Y2Ni2CGe2 (C2/m)

Y2Ni2CGe2 was built from Y2Fe2CGe2 (C2/m; itself a constructed crystal) by replacing Fe by Ni.

The geometry is from r2SCAN (VASP, 520 eV cutoff) under symmetry constraints. Values from PBEsol (GPAW), the machine-learned potential MACE-MPA-0 and BEEF-vdW (VASP) follow a separate relaxation.

Computing times, on virtual CPUs of a shared Intel Xeon server
Method | k-points | One run
r2SCAN (VASP) | 10×10×7 | not given
PBEsol (GPAW) | 10×10×7 | 4.1 min on 8 CPUs
BEEF-vdW (VASP) | 10×10×7 | not given
MACE-MPA-0 | n/a | under 1 s on 1 CPU
PBEsol+DMFT (w2dynamics) | 10×10×10 | not given
One run is the wall time to compute the 7-atom cell from scratch, at fixed geometry with those k-points, plus any analysis of its bands, orbitals and charges, which differs between methods. DMFT's k-points and times are for primitive cells, which can have fewer atoms, and one run covers its bands and all the iterations of its loop.

The properties listed below are for a state with no moment on Ni. The formation energy's elemental references include diamond-cubic C. BEEF-vdW is a GGA with nonlocal correlation for dispersion forces, fitted with surface chemistry in mind. The density of states is a broadened average over interpolated bands, and can be 20% or more from the value at the Fermi level itself.

The crystal is monoclinic (C2/m). Its primitive cell in extended XYZ format, in Å:
7
Lattice="5.4967 -1.9699 0.0027 5.4967 1.9699 0.0027 -4.3537 0 5.2395" pbc="T T T"
C 0 0 0
Ni 1.722 0 0.526
Ni 4.917 0 4.719
Ge -1.34 0 3.705
Ge 7.98 0 1.54
Y 1.746 0 3.706
Y 4.894 0 1.539

Property | Method and value
Formation energy (eV/atom) | r2SCAN gives −0.673, PBEsol gives −0.656, MACE-MPA-0 gives −0.640, BEEF-vdW gives −0.570
Volume per atom (Å³) | r2SCAN gives 16.22, PBEsol gives 15.81, MACE-MPA-0 gives 16.33, BEEF-vdW gives 16.54
Bulk modulus (GPa) | MACE-MPA-0 gives 110
Density of states at E_F (states/eV per atom) | r2SCAN gives 0.60, PBEsol gives 0.69, BEEF-vdW gives 0.71

It has no band gap in r2SCAN, and the states at the Fermi level are mainly Ni d and Y d. Dynamical mean-field theory (PBEsol+DMFT in w2dynamics; U = 8.5 eV and J = 0.93 eV on Ni d) describes the paramagnet at 600 K. Such results depend on U and J. The paramagnet is a Fermi liquid. It has a mass enhancement of 1.1 and no large unscreened d moment.

At 0 K, MACE-MPA-0 finds no imaginary vibration in a supercell of 56 atoms.